Relaxed structures from a DFT study of anatase TiO2 with 2 In for Ti and 2 interstitial H in 8 formula units; lowest arrangement found, stress-free

They can include metastable forms, forms that only their symmetry keeps from distorting, and reference structures, such as a clean host or a free molecule. Many lattices were held, and may come from another functional. Learned potentials proposed many of the starting structures, and made any amorphous part.

A crystal, started in the anatase structure (InTi3HO8), loosely relaxed in PBEsol with the lattice free:
{"group": "P-1", "cell": {"a": 5.319, "b": 5.457, "c": 10.106, "alpha": 88.7, "beta": 89.58, "gamma": 89.57}, "sites": [["H", "2i", 0.3192, 0.4016, 0.4112], ["In", "2i", 0.385, 0.8656, 0.3693], ["O", "2i", 0.0872, 0.0952, 0.315], ["O", "2i", 0.1175, 0.1364, 0.9259], ["O", "2i", 0.1387, 0.6442, 0.8402], ["O", "2i", 0.1798, 0.5248, 0.4171], ["O", "2i", 0.312, 0.3495, 0.6916], ["O", "2i", 0.3695, 0.3745, 0.081], ["O", "2i", 0.377, 0.8672, 0.1507], ["O", "2i", 0.4032, 0.8164, 0.5822], ["Ti", "2i", 0.1254, 0.11, 0.1183], ["Ti", "2i", 0.135, 0.637, 0.6511], ["Ti", "2i", 0.3737, 0.3751, 0.8878]]}

A crystal, started in the anatase structure (2 H, 2 In, 16 O and 6 Ti atoms), loosely relaxed in PBEsol with the lattice free:
26
Lattice="3.7843 3.7944 -0.0334 3.7763 -3.7864 -0.0549 0.1079 -0.0264 -10.2291" pbc="T T T"
O 4.751 -1.751 -10.271
In 0.221 0.074 -10.228
H 2.387 1.885 -9.975
O 3.434 1.824 -9.845
O 3.764 -0.261 -8.353
O 3.812 -3.553 -8.186
In 3.754 1.85 -7.659
Ti 3.783 -1.891 -7.394
O 5.631 -1.832 -6.966
O 5.701 1.911 -7.009
O 3.786 -1.874 -5.454
O 3.793 1.869 -5.328
Ti 5.701 -1.894 -5.025
Ti 5.635 1.923 -5.045
O 1.905 0.01 -4.552
O 5.712 0.006 -4.594
O 1.966 -1.885 -3.039
O 5.66 -1.896 -3.002
Ti 5.746 0.016 -2.712
Ti 1.97 -0.018 -2.614
O 3.838 0.06 -2.151
O 3.806 3.752 -2.189
O 2.059 -0.536 -0.577
H 5.657 1.705 -0.602
O 5.644 0.682 -0.539
Ti 3.84 -0.142 -0.124

A crystal, started in the anatase structure (2 H, 2 In, 16 O and 6 Ti atoms), loosely relaxed in PBEsol with the lattice free:
26
Lattice="3.8734 3.7965 0.0341 3.8236 -3.7463 0.0358 -0.0851 0.0025 -10.1586" pbc="T T T"
O 3.654 -1.641 -9.679
O 3.675 1.651 -9.483
O 7.253 -0.046 -8.006
H 5.469 0.058 -7.677
In 3.816 -1.871 -7.559
O 4.477 0.098 -7.565
Ti 3.814 1.942 -7.513
O 1.792 -1.536 -6.963
O 2.065 1.575 -6.948
O 3.806 2.27 -5.356
O 3.782 -2.229 -5.324
H 3.785 -3.217 -5.237
Ti 1.754 -1.753 -5.04
Ti 2.005 1.971 -4.998
O 5.508 0.068 -4.689
O 2.096 0.039 -4.606
O 5.693 -1.806 -3.039
O 5.651 1.95 -3.033
Ti 1.735 0.044 -2.603
Ti 5.627 0.088 -2.602
O 7.597 0.097 -2.326
O 3.75 0.048 -2.195
O 1.855 0.043 -0.683
O 5.623 0.061 -0.691
Ti 3.747 0.017 -0.276
In 7.566 0.01 0

A crystal, started in the anatase structure (2 H, 2 In, 16 O and 6 Ti atoms), loosely relaxed in PBEsol with the lattice free:
26
Lattice="3.7897 3.7796 0.0379 3.7792 -3.7691 0.0251 -0.0762 -0.0156 -10.2551" pbc="T T T"
Ti 3.66 -3.707 -10.173
Ti 3.637 0.033 -10.126
O 3.631 1.937 -9.835
O 3.753 -1.852 -9.749
O 3.608 0.043 -8.238
O 7.406 0.04 -8.204
Ti 3.594 -1.856 -7.764
Ti 3.668 1.938 -7.791
O 5.522 1.906 -7.455
O 5.512 -1.828 -7.335
O 3.589 1.896 -5.86
O 3.647 -1.854 -5.813
Ti 5.517 -1.882 -5.39
In 5.49 1.829 -5.107
O 1.729 0.221 -4.635
O 5.557 -0.279 -4.416
O 5.201 1.762 -2.941
H 3.675 1.895 -2.715
In 1.897 0.014 -2.541
O 2.675 1.979 -2.513
Ti 5.767 0.023 -2.404
O 3.708 -3.189 -1.977
H 3.822 -1.665 -1.962
O 3.889 -0.632 -1.999
O 1.876 -0.017 -0.359
O 5.63 0.137 -0.428

A crystal, started in the anatase structure (2 H, 2 In, 16 O and 6 Ti atoms), relaxed in PBEsol with the lattice free:
26
Lattice="3.778 3.7703 -0.0497 3.7871 -3.7793 -0.0378 0.1057 0.0152 -10.2647" pbc="T T T"
Ti 3.918 -0.062 -10.263
Ti 3.905 3.741 -10.239
O 3.991 1.849 -9.936
O 3.861 -1.919 -9.846
O 0.169 -0.034 -8.296
O 3.968 -0.029 -8.333
Ti 4.014 -1.911 -7.867
Ti 3.938 1.85 -7.898
O 2.074 1.833 -7.555
O 2.081 -1.903 -7.425
O 4.009 1.88 -5.96
O 3.956 -1.94 -5.91
Ti 2.088 -1.938 -5.487
In 2.111 1.788 -5.199
O 5.839 0.183 -4.726
O 2.107 -0.337 -4.511
O 2.353 1.738 -3.034
H 3.882 1.904 -2.818
In 5.641 -0.007 -2.635
O 4.88 1.991 -2.606
Ti 1.967 -0.061 -2.511
O 3.864 -3.183 -2.096
H 3.838 -2.16 -2.057
O 3.684 -0.603 -2.05
O 5.722 -0.121 -0.468
O 1.922 0.046 -0.496

A crystal, started in the anatase structure (2 H, 2 In, 16 O and 6 Ti atoms), relaxed in r2SCAN+rVV10 with the lattice free:
26
Lattice="3.795 3.7779 -0.0529 3.8018 -3.7846 -0.0369 0.1101 0.0209 -10.1959" pbc="T T T"
Ti 3.922 -0.061 -10.199
Ti 3.911 3.747 -10.17
O 4.017 1.854 -9.877
O 3.877 -1.917 -9.786
O 3.978 -0.025 -8.263
O 0.164 -0.032 -8.227
Ti 4.036 -1.908 -7.806
Ti 3.959 1.855 -7.839
O 2.082 1.838 -7.502
O 2.087 -1.905 -7.384
O 3.969 -1.941 -5.855
O 4.03 1.894 -5.905
Ti 2.097 -1.939 -5.451
In 2.12 1.799 -5.175
O 5.862 0.181 -4.71
O 2.123 -0.32 -4.493
O 2.342 1.753 -3.008
H 3.958 1.93 -2.797
In 5.659 -0.008 -2.621
O 4.931 1.995 -2.596
Ti 1.988 -0.037 -2.503
O 3.873 -3.202 -2.106
H 3.855 -2.205 -2.061
O 3.7 -0.569 -2.045
O 5.748 -0.128 -0.457
O 1.926 0.052 -0.483

A crystal, started in the anatase structure (2 H, 2 In, 16 O and 6 Ti atoms), relaxed in LDA with the lattice free:
26
Lattice="3.7456 3.7373 -0.0491 3.7539 -3.7456 -0.0364 0.1032 0.0164 -10.1682" pbc="T T T"
Ti 3.892 -0.06 -10.17
Ti 3.88 3.712 -10.153
O 3.82 -1.903 -9.755
O 3.949 1.833 -9.848
O 3.945 -0.03 -8.252
O 0.177 -0.033 -8.216
Ti 3.975 -1.895 -7.791
Ti 3.904 1.836 -7.826
O 2.061 1.813 -7.478
O 2.067 -1.888 -7.355
O 3.979 1.87 -5.897
O 3.924 -1.919 -5.845
Ti 2.073 -1.919 -5.43
In 2.097 1.774 -5.147
O 5.792 0.174 -4.683
O 2.091 -0.322 -4.466
O 2.343 1.725 -2.994
H 3.806 1.875 -2.795
In 5.592 -0.002 -2.61
O 4.823 1.971 -2.599
Ti 1.935 -0.07 -2.489
O 3.831 -3.147 -2.071
H 3.802 -2.11 -2.035
O 3.651 -0.614 -2.032
O 5.669 -0.119 -0.465
O 1.904 0.041 -0.491
